Relaxed point defects in TlBiSe2 (R-3m)

Each is one defect in a periodic cell, named by the atoms that it adds and removes. Nearby atoms may have rearranged, and its site needn't be the most stable one. Unless it was free, the lattice is the bulk crystal's, which may come from another functional.

One Se vacancy (Bi16Se31Tl16), relaxed in r2SCANh:
63
Lattice="8.5393 -4.9302 -7.6436 0 9.8604 -7.6436 17.0787 9.8604 -7.6436" pbc="T T T"
Se 21.3 12.298 -20.759
Bi 21.372 9.905 -19.07
Bi 19.264 13.556 -19.07
Bi 17.079 9.86 -18.989
Se 23.557 11.141 -17.5
Se 21.427 14.831 -17.5
Se 19.263 11.122 -17.383
Tl 23.487 8.683 -15.369
Tl 19.263 15.999 -15.369
Tl 14.927 8.618 -15.268
Tl 19.23 8.618 -15.268
Tl 17.079 12.345 -15.268
Se 8.539 2.525 -13.197
Se 6.456 6.133 -13.197
Se 10.623 6.133 -13.197
Se 12.857 2.437 -13.116
Se 14.971 6.119 -13.112
Se 19.186 6.119 -13.112
Se 8.539 9.916 -13.116
Se 12.785 9.906 -13.112
Se 17.079 9.86 -13.136
Se 14.893 13.556 -13.112
Se 17.079 2.432 -12.982
Se 10.645 13.575 -12.982
Bi 6.669 3.85 -11.531
Bi 10.41 3.85 -11.531
Bi 8.539 7.09 -11.531
Bi 17.079 7.335 -11.536
Bi 14.891 11.123 -11.536
Bi 8.539 -0.018 -11.42
Bi 12.786 0.045 -11.427
Bi 14.893 3.695 -11.427
Bi 4.254 7.404 -11.42
Bi 12.825 7.404 -11.42
Bi 6.432 11.05 -11.427
Bi 10.647 11.05 -11.427
Se 10.6 1.28 -9.857
Se 12.73 4.97 -9.857
Se 6.409 8.54 -9.857
Se 10.67 8.54 -9.857
Se 14.894 8.599 -9.858
Se 19.263 8.599 -9.858
Se 17.079 12.383 -9.858
Se 17.079 4.957 -9.821
Se 12.832 12.312 -9.821
Se 14.894 1.261 -9.739
Se 8.539 12.268 -9.739
Tl 17.079 9.86 -7.816
Tl 10.67 -1.177 -7.726
Tl 14.894 6.138 -7.726
Tl 4.316 9.83 -7.726
Tl 12.763 9.83 -7.726
Tl 4.337 2.504 -7.634
Tl 12.742 2.504 -7.634
Tl 8.539 9.783 -7.634
Tl 8.539 2.472 -7.47
Tl 6.41 6.159 -7.47
Tl 10.668 6.159 -7.47
Se 4.293 0.045 -5.468
Se 2.186 3.696 -5.468
Se 6.433 3.714 -5.339
Bi 2.187 1.263 -3.892
Se 4.246 2.452 -2.178
